Relaxed point defects in FeCo10B3 (Fm-3m)

Each is one defect in a periodic cell, named by the atoms that it adds and removes. Nearby atoms may have rearranged, and its site needn't be the most stable one. Unless it was free, the lattice is the bulk crystal's, which may come from another functional.

One interstitial H atom (B12Co40Fe4H, net moment 68.6 μB), relaxed in r2SCAN with the lattice free:
57
Lattice="5.1776 -5.1776 -0.0003 -5.176 -5.176 0 0.0003 -0.0003 -10.3525" pbc="T T T"
H 0.715 -0.715 -9.644
Co -1.227 -6.411 -9.126
Co 1.235 -6.411 -9.123
Co -1.224 -3.952 -9.128
Co 1.235 -3.949 -9.126
Co -0.01 -8.583 -8.585
Co 3.407 -5.166 -8.585
Co -3.409 -5.148 -8.591
Co -0.028 -1.766 -8.591
B 0.001 -5.177 -8.074
Fe -2.581 -2.595 -7.809
Fe 2.589 -2.588 -7.802
B 5.175 -5.174 -7.485
Co 0.006 -6.913 -6.917
Co -1.742 -5.182 -6.926
Co 1.738 -5.181 -6.917
Co 0.007 -3.433 -6.926
Co -3.933 -3.935 -6.42
Co 3.933 -3.933 -6.416
Co -1.241 -1.243 -6.42
Co 1.241 -1.241 -6.418
B 0.003 -8.079 -5.179
Co -1.744 -6.923 -5.178
Co 1.749 -6.925 -5.179
B -2.896 -5.175 -5.183
B 2.903 -5.179 -5.179
Co -1.742 -3.433 -5.179
Co 1.747 -3.432 -5.178
B -0.001 -2.28 -5.183
Co -3.934 -3.938 -3.94
Co 3.936 -3.936 -3.935
Co -1.238 -1.242 -3.94
Co 1.244 -1.243 -3.942
Co 0.006 -6.919 -3.44
Co -1.733 -5.182 -3.447
Co 1.743 -5.182 -3.44
Co 0.006 -3.443 -3.447
B 0.004 -0.004 -2.855
Fe -2.587 -2.589 -2.561
Fe 2.586 -2.586 -2.553
B 0.005 -5.18 -2.287
Co 0.003 -8.601 -1.76
Co -3.402 -5.168 -1.777
Co 3.425 -5.179 -1.76
Co -0.008 -1.773 -1.777
Co -1.225 -6.413 -1.233
Co 1.234 -6.41 -1.236
Co 1.238 -3.95 -1.233
Co -1.228 -3.948 -1.245
B 0.005 -7.511 -0.002
B -2.308 -5.175 -0.008
B 2.335 -5.181 -0.002
Co -3.408 -3.411 -0.014
Co 3.423 -3.423 -0.003
B 0 -2.868 -0.008
Co -1.765 -1.768 -0.014
Co 1.762 -1.761 -0.034

One interstitial He atom (B24Co80Fe8He, net moment 140.9 μB), relaxed in r2SCAN with the lattice free:
113
Lattice="0 10.3609 0 -10.3609 0 0 0 0 10.3609" pbc="T T T"
B -7.542 0 0
B -2.819 0 0
He 0 0 0
Co -8.568 1.793 0
Co -1.793 1.793 0
B -5.18 2.287 0
B 0 2.819 0
Co -6.909 3.452 0
Co -3.452 3.452 0
B -8.074 5.18 0
B -2.287 5.18 0
Co -6.909 6.909 0
Co -3.452 6.909 0
B 0 7.542 0
B -5.18 8.074 0
Co -8.568 8.568 0
Co -1.793 8.568 0
Co -6.414 1.233 1.233
Co -3.947 1.233 1.233
Co -9.128 3.947 1.233
Co -1.233 3.947 1.233
Co -9.128 6.414 1.233
Co -1.233 6.414 1.233
Co -6.414 9.128 1.233
Co -3.947 9.128 1.233
Co -5.18 3.432 1.749
Co -6.929 5.18 1.749
Co -3.432 5.18 1.749
Co -5.18 6.929 1.749
Co -8.568 0 1.793
Co -1.793 0 1.793
Co 0 1.793 1.793
Co 0 8.568 1.793
B -5.18 0 2.287
B 0 5.18 2.287
Fe -7.794 2.567 2.567
Fe -2.567 2.567 2.567
Fe -7.794 7.794 2.567
Fe -2.567 7.794 2.567
B 0 0 2.819
B -5.18 5.18 2.901
Co -5.18 1.749 3.432
Co -8.611 5.18 3.432
Co -1.749 5.18 3.432
Co -5.18 8.611 3.432
Co -6.909 0 3.452
Co -3.452 0 3.452
Co 0 3.452 3.452
Co 0 6.909 3.452
Co -9.128 1.233 3.947
Co -1.233 1.233 3.947
Co -6.428 3.933 3.933
Co -3.933 3.933 3.933
Co -6.428 6.428 3.933
Co -3.933 6.428 3.933
Co -9.128 9.128 3.947
Co -1.233 9.128 3.947
B -8.074 0 5.18
B -2.287 0 5.18
Co -6.929 1.749 5.18
Co -3.432 1.749 5.18
B 0 2.287 5.18
B -5.18 2.901 5.18
Co -8.611 3.432 5.18
Co -1.749 3.432 5.18
B -7.46 5.18 5.18
B -2.901 5.18 5.18
Co -8.611 6.929 5.18
Co -1.749 6.929 5.18
B -5.18 7.46 5.18
B 0 8.074 5.18
Co -6.929 8.611 5.18
Co -3.432 8.611 5.18
Co -9.128 1.233 6.414
Co -1.233 1.233 6.414
Co -6.428 3.933 6.428
Co -3.933 3.933 6.428
Co -6.428 6.428 6.428
Co -3.933 6.428 6.428
Co -9.128 9.128 6.414
Co -1.233 9.128 6.414
Co -6.909 0 6.909
Co -3.452 0 6.909
Co -5.18 1.749 6.929
Co 0 3.452 6.909
Co -8.611 5.18 6.929
Co -1.749 5.18 6.929
Co 0 6.909 6.909
Co -5.18 8.611 6.929
B 0 0 7.542
B -5.18 5.18 7.46
Fe -7.794 2.567 7.794
Fe -2.567 2.567 7.794
Fe -7.794 7.794 7.794
Fe -2.567 7.794 7.794
B -5.18 0 8.074
B 0 5.18 8.074
Co -8.568 0 8.568
Co -1.793 0 8.568
Co 0 1.793 8.568
Co -5.18 3.432 8.611
Co -6.929 5.18 8.611
Co -3.432 5.18 8.611
Co -5.18 6.929 8.611
Co 0 8.568 8.568
Co -6.414 1.233 9.128
Co -3.947 1.233 9.128
Co -9.128 3.947 9.128
Co -1.233 3.947 9.128
Co -9.128 6.414 9.128
Co -1.233 6.414 9.128
Co -6.414 9.128 9.128
Co -3.947 9.128 9.128

One interstitial F atom (B24Co80FFe8, net moment 142.6 μB), relaxed in r2SCAN with the lattice free:
113
Lattice="0.0056 10.372 -0.0056 -10.372 -0.0056 -0.0056 0.0056 -0.0056 10.372" pbc="T T T"
Co -3.953 1.247 1.232
Co -6.449 1.259 1.244
Co -1.244 3.947 1.195
Co -9.142 3.953 1.203
Co -9.131 6.426 1.19
Co -1.252 6.44 1.189
Co -6.431 9.135 1.226
Co -3.947 9.135 1.215
Co -10.333 1.724 1.709
Co -5.172 3.431 1.734
Co -6.913 5.143 1.709
Co -3.452 5.168 1.711
Co -5.18 6.938 1.723
Co -10.352 8.634 1.706
Co -8.615 10.354 1.729
Co -1.75 10.368 1.723
B -0.008 5.196 2.209
B -5.192 0.003 2.271
Fe -7.811 2.622 2.607
Fe -2.57 2.593 2.578
Fe -7.777 7.753 2.572
Fe -2.594 7.782 2.566
B -5.18 5.189 2.867
B -0.001 10.368 2.867
Co -5.172 1.749 3.416
Co -0.141 3.386 3.371
Co -1.783 5.237 3.354
Co -8.57 5.323 3.365
Co -0.049 6.971 3.354
Co -5.165 8.618 3.408
Co -6.933 10.354 3.411
Co -3.43 10.353 3.408
Co -9.142 1.218 3.938
Co -1.244 1.21 3.932
Co -3.936 3.941 3.926
Co -6.407 3.953 3.938
Co -6.394 6.426 3.927
Co -3.935 6.422 3.928
Co -9.125 9.119 3.921
Co -1.234 9.123 3.928
F -10.009 4.819 4.804
Co -6.914 1.724 5.128
Co -6.91 8.634 5.147
Co -3.452 1.726 5.153
B -0.008 2.223 5.181
B -5.18 2.882 5.175
Co -1.783 3.369 5.222
B -7.408 5.191 5.176
B -2.862 5.171 5.156
Co -1.752 6.94 5.186
Co -8.553 6.965 5.217
B -5.171 7.486 5.167
B -10.355 8.045 5.15
Co -3.435 8.623 5.158
B -8.066 10.363 5.169
B -2.298 10.359 5.167
Co -8.57 3.38 5.308
Co -9.131 1.205 6.411
Co -1.252 1.204 6.425
Co -6.394 3.941 6.411
Co -3.935 3.943 6.407
Co -6.388 6.434 6.419
Co -3.928 6.421 6.406
Co -9.127 9.117 6.401
Co -1.233 9.116 6.406
Co -5.18 1.738 6.923
Co -1.752 5.201 6.925
Co -0.013 6.94 6.925
Co -5.169 8.624 6.921
Co -6.922 10.362 6.918
Co -3.436 10.357 6.921
Co -0.049 3.369 6.956
Co -8.553 5.231 6.95
B -5.171 5.182 7.471
B 0.006 10.359 7.471
Fe -7.777 2.587 7.738
Fe -2.594 2.581 7.767
Fe -7.765 7.777 7.762
Fe -2.593 7.781 7.766
B -10.355 5.165 8.03
B -5.193 0.004 8.065
Co -10.352 1.721 8.619
Co -5.165 3.423 8.604
Co -6.91 5.162 8.619
Co -3.435 5.173 8.608
Co -5.169 6.936 8.609
Co -10.357 8.618 8.603
Co -8.607 10.347 8.598
Co -1.748 10.357 8.609
Co -6.431 1.241 9.12
Co -3.947 1.23 9.12
Co -9.125 3.936 9.104
Co -1.234 3.943 9.108
Co -9.127 6.416 9.102
Co -1.233 6.421 9.101
Co -6.414 9.13 9.115
Co -3.942 9.13 9.115
Co -8.615 1.744 10.339
Co -6.933 3.426 10.339
Co -3.43 3.423 10.338
B -8.066 5.184 10.348
B -2.298 5.182 10.344
Co -6.922 6.933 10.347
Co -3.436 6.936 10.342
B 0.006 7.486 10.344
Co -8.607 8.613 10.332
Co -1.748 8.624 10.342
B -7.47 -0.003 10.36
B -2.891 0.004 10.366
Co -1.75 1.738 10.353
B -5.187 2.28 10.36
B -0.001 2.882 10.353
B -5.188 8.074 10.361

One interstitial C atom (B24CCo80Fe8, net moment 137.8 μB), relaxed in r2SCAN with the lattice free:
113
Lattice="-0.025 10.36 -0.025 -10.36 0.025 -0.025 0.025 -0.025 10.36" pbc="T T T"
Co -8.567 1.774 0
B -10.316 2.858 0.012
Co -6.914 3.447 -0.006
Co -3.444 3.449 0.019
Co -6.936 6.941 -0.013
Co -3.442 6.919 -0.006
B -10.369 7.521 -0.041
Co -8.605 8.61 -0.038
Co -1.769 8.571 0
B -2.853 10.32 0.012
B -7.517 10.373 -0.041
Co -1.727 1.732 0.08
Co -6.39 1.246 1.213
Co -3.927 1.237 1.203
Co -1.233 3.932 1.203
Co -9.111 3.96 1.217
Co -9.137 6.42 1.191
Co -1.241 6.395 1.213
Co -6.416 9.142 1.191
Co -3.956 9.115 1.217
Co -5.186 3.432 1.707
Co -6.937 5.197 1.705
Co -3.427 5.191 1.707
Co -5.192 6.941 1.705
Co -10.365 8.61 1.722
Co -8.605 10.37 1.722
Co -10.328 1.774 1.761
Co -1.769 10.332 1.761
B -5.153 0.018 2.277
B -0.013 5.158 2.277
Fe -7.812 7.817 2.516
Fe -2.537 2.542 2.579
Fe -7.777 2.571 2.551
Fe -2.566 7.781 2.551
B -5.192 5.197 2.846
B -10.369 10.373 2.811
Co -5.177 1.752 3.395
Co -10.334 3.447 3.413
Co -8.623 5.197 3.391
Co -1.747 5.181 3.395
Co -10.34 6.941 3.391
Co -5.192 8.628 3.391
Co -6.936 10.345 3.391
Co -3.442 10.339 3.413
Co -3.936 3.94 3.838
Co -9.115 1.246 3.937
Co -6.43 3.963 3.898
Co -3.958 6.434 3.898
Co -6.451 6.456 3.876
Co -9.137 9.142 3.912
Co -1.241 9.119 3.937
Co -1.206 1.211 3.998
Co -3.43 1.774 5.148
B -5.216 2.869 5.112
Co -8.62 3.432 5.141
Co -1.77 3.435 5.148
B -7.482 5.197 5.136
B -2.864 5.22 5.112
Co -8.623 6.941 5.136
B -5.192 7.487 5.136
Co -6.937 8.628 5.136
Co -3.427 8.625 5.141
B -8.051 0.018 5.174
B -2.268 0.031 5.205
Co -6.932 1.752 5.151
B -0.026 2.273 5.205
Co -1.747 6.937 5.151
B -0.013 8.055 5.174
Co -4.12 4.125 6.208
Co -9.124 1.237 6.4
Co -6.489 3.94 6.392
Co -6.43 6.434 6.369
Co -3.936 6.494 6.392
Co -9.111 9.115 6.372
Co -1.233 9.129 6.4
Co -1.28 1.284 6.553
Co -5.18 1.774 6.897
Co -10.309 3.449 6.884
Co -8.62 5.191 6.9
Co -1.77 5.185 6.897
Co -10.334 6.919 6.886
Co -5.186 8.625 6.9
Co -6.914 10.339 6.886
Co -3.444 10.314 6.884
Fe -2.862 2.867 7.466
B -5.216 5.22 7.464
B -10.316 10.321 7.474
Fe -7.749 2.542 7.791
Fe -7.777 7.781 7.761
Fe -2.537 7.753 7.791
B -5.123 0.031 8.059
B -0.026 5.128 8.059
C -1.784 1.789 8.544
Co -10.247 1.732 8.601
Co -5.18 3.435 8.558
Co -6.932 5.181 8.581
Co -3.43 5.185 8.558
Co -5.177 6.937 8.581
Co -10.328 8.571 8.559
Co -8.567 10.332 8.559
Co -1.727 10.252 8.601
Co -3.775 1.284 9.048
Co -1.28 3.78 9.048
Co -6.33 1.211 9.122
Co -9.124 3.932 9.095
Co -1.206 6.335 9.122
Co -9.115 6.395 9.087
Co -6.39 9.119 9.087
Co -3.927 9.129 9.095
B -5.123 2.273 10.302
B -2.268 5.128 10.302
B -8.051 5.158 10.314
B -5.153 8.055 10.314

One interstitial N atom (B24Co80Fe8N, net moment 139.4 μB), relaxed in r2SCAN with the lattice free:
113
Lattice="0 10.3753 0 -10.3502 0 0 0 0 10.3753" pbc="T T T"
Co -6.423 1.24 1.235
Co -9.103 3.957 1.23
Co -1.222 3.961 1.229
Co -9.103 6.416 1.23
Co -1.222 6.411 1.229
Co -6.423 9.133 1.235
Co -3.958 1.257 1.251
Co -3.958 9.116 1.251
Co -5.188 3.437 1.749
Co -6.908 5.186 1.743
Co -3.429 5.186 1.748
Co -5.188 6.935 1.749
Co -10.301 1.794 1.789
Co -10.301 8.578 1.789
Co -8.585 10.374 1.765
Co -1.743 10.374 1.841
B -10.327 5.186 2.299
B -5.165 10.374 2.284
Fe -7.779 2.588 2.583
Fe -2.548 2.577 2.571
Fe -7.779 7.785 2.583
Fe -2.548 7.796 2.571
B -5.16 5.186 2.901
B -10.322 10.374 2.867
Co -5.188 1.755 3.432
Co -0.011 3.444 3.439
Co -8.59 5.186 3.43
Co -1.736 5.186 3.43
Co -0.011 6.928 3.439
Co -5.188 8.618 3.432
Co -6.902 10.374 3.438
Co -3.446 10.374 3.455
Co -6.405 3.945 3.939
Co -3.918 3.937 3.932
Co -6.405 6.428 3.939
Co -3.918 6.435 3.932
Co -9.103 1.235 3.951
Co -1.222 1.234 3.956
Co -9.103 9.137 3.951
Co -1.222 9.138 3.956
Co -6.908 1.749 5.181
Co -3.429 1.753 5.181
B -10.327 2.304 5.181
B -5.16 2.906 5.181
Co -8.59 3.435 5.181
Co -1.736 3.435 5.181
B -7.47 5.186 5.181
B -2.889 5.186 5.181
Co -8.59 6.937 5.181
Co -1.736 6.937 5.181
B -5.16 7.466 5.181
B -10.327 8.068 5.181
Co -6.908 8.624 5.181
Co -3.429 8.619 5.181
B -8.053 10.374 5.181
B -2.299 10.374 5.181
Co -9.103 1.235 6.41
Co -1.222 1.234 6.406
Co -6.405 3.945 6.422
Co -3.918 3.937 6.43
Co -6.405 6.428 6.422
Co -3.918 6.435 6.43
Co -9.103 9.137 6.41
Co -1.222 9.138 6.406
Co -5.188 1.755 6.93
Co -0.011 3.444 6.923
Co -8.59 5.186 6.932
Co -1.736 5.186 6.932
Co -0.011 6.928 6.923
Co -5.188 8.618 6.93
Co -6.902 10.374 6.924
Co -3.446 10.374 6.906
B -5.16 5.186 7.461
B -10.322 10.374 7.495
Fe -7.779 2.588 7.779
Fe -2.548 2.577 7.79
Fe -7.779 7.785 7.779
Fe -2.548 7.796 7.79
B -10.327 5.186 8.063
B -5.165 10.374 8.078
Co -1.743 10.374 8.52
Co -10.301 1.794 8.573
Co -5.188 3.437 8.613
Co -6.908 5.186 8.618
Co -3.429 5.186 8.614
Co -5.188 6.935 8.613
Co -10.301 8.578 8.573
Co -8.585 10.374 8.597
Co -6.423 1.24 9.127
Co -3.958 1.257 9.11
Co -9.103 3.957 9.132
Co -1.222 3.961 9.133
Co -9.103 6.416 9.132
Co -1.222 6.411 9.133
Co -6.423 9.133 9.127
Co -3.958 9.116 9.11
Co -8.585 1.77 10.369
Co -1.743 1.847 10.369
B -5.165 2.289 10.369
B -10.322 2.872 10.369
Co -6.902 3.443 10.369
Co -3.446 3.461 10.369
B -8.053 5.186 10.369
B -2.299 5.186 10.369
Co -6.902 6.929 10.369
Co -3.446 6.912 10.369
B -10.322 7.5 10.369
B -5.165 8.083 10.369
Co -1.743 8.526 10.369
Co -8.585 8.602 10.369
B -7.535 10.374 10.369
B -2.975 10.374 10.369
N -1.471 10.374 10.369

One interstitial O atom (B24Co80Fe8O, net moment 140.3 μB), relaxed in r2SCAN with the lattice free:
113
Lattice="0 10.3579 0 -10.3814 0 0 0 0 10.3814" pbc="T T T"
Co -6.446 1.215 1.249
Co -3.934 1.215 1.249
Co -9.161 3.952 1.236
Co -1.219 3.952 1.236
Co -9.154 6.422 1.23
Co -1.226 6.422 1.23
Co -6.441 9.087 1.244
Co -3.94 9.087 1.244
Co 0.001 8.624 1.74
Co 0.001 1.738 1.75
Co -6.982 5.251 1.785
Co -3.398 5.251 1.785
Co -5.19 6.916 1.756
Co -8.63 10.344 1.753
Co -1.75 10.344 1.753
Co -5.19 3.409 1.911
B 0.001 5.191 2.345
B -5.19 10.353 2.278
Fe -7.789 2.619 2.592
Fe -2.591 2.619 2.592
Fe -7.812 7.747 2.615
Fe -2.568 7.747 2.615
B 0.001 0.003 2.903
B -5.19 5.189 2.905
Co 0.001 3.42 3.424
Co -8.631 5.186 3.434
Co -1.749 5.186 3.434
Co 0.001 6.953 3.421
Co -5.19 8.617 3.432
Co -6.949 10.344 3.433
Co -3.431 10.344 3.433
Co -5.19 1.709 3.473
Co -9.139 1.244 3.942
Co -1.241 1.244 3.942
Co -6.433 3.952 3.964
Co -3.947 3.952 3.964
Co -6.427 6.422 3.957
Co -3.953 6.422 3.957
Co -9.147 9.129 3.95
Co -1.233 9.129 3.95
B -8.1 0.003 5.184
B -2.28 0.003 5.184
Co -6.947 1.738 5.184
Co -3.433 1.738 5.184
B 0.001 2.334 5.184
B -5.19 2.886 5.184
Co -8.62 3.42 5.184
Co -1.76 3.42 5.184
B -7.541 5.191 5.184
B -2.839 5.191 5.184
Co -8.618 6.953 5.184
Co -1.763 6.953 5.184
B -5.19 7.483 5.184
B 0.001 8.033 5.184
Co -6.937 8.624 5.184
Co -3.443 8.624 5.184
Co -9.139 1.244 6.425
Co -1.241 1.244 6.425
Co -6.433 3.952 6.404
Co -3.947 3.952 6.404
Co -6.427 6.422 6.41
Co -3.953 6.422 6.41
Co -9.147 9.129 6.418
Co -1.233 9.129 6.418
Co -5.19 1.709 6.895
Co 0.001 3.42 6.944
Co -8.631 5.186 6.934
Co -1.749 5.186 6.934
Co 0.001 6.953 6.947
Co -5.19 8.617 6.935
Co -6.949 10.344 6.935
Co -3.431 10.344 6.935
B 0.001 0.003 7.465
B -5.19 5.189 7.463
Fe -7.789 2.619 7.776
Fe -2.591 2.619 7.776
Fe -7.812 7.747 7.752
Fe -2.568 7.747 7.752
B 0.001 5.191 8.023
B -5.19 10.353 8.09
Co -5.19 3.409 8.457
Co 0.001 1.738 8.617
Co -6.982 5.251 8.583
Co -3.398 5.251 8.583
Co -5.19 6.916 8.612
Co 0.001 8.624 8.627
Co -8.63 10.344 8.615
Co -1.75 10.344 8.615
Co -6.446 1.215 9.119
Co -3.934 1.215 9.119
Co -9.161 3.952 9.132
Co -1.219 3.952 9.132
Co -9.154 6.422 9.137
Co -1.226 6.422 9.137
Co -6.441 9.087 9.124
Co -3.94 9.087 9.124
Co -8.67 1.709 10.375
Co -1.71 1.709 10.375
B -5.19 2.22 10.375
B 0.001 2.886 10.375
Co -7.108 3.409 10.375
Co -3.272 3.409 10.375
O -5.19 3.691 10.375
B -8.101 5.189 10.375
B -2.279 5.189 10.375
Co -6.953 6.916 10.375
Co -3.427 6.916 10.375
B 0.001 7.483 10.375
B -5.19 8.032 10.375
Co -8.629 8.617 10.375
Co -1.751 8.617 10.375
B -7.475 10.353 10.375
B -2.905 10.353 10.375
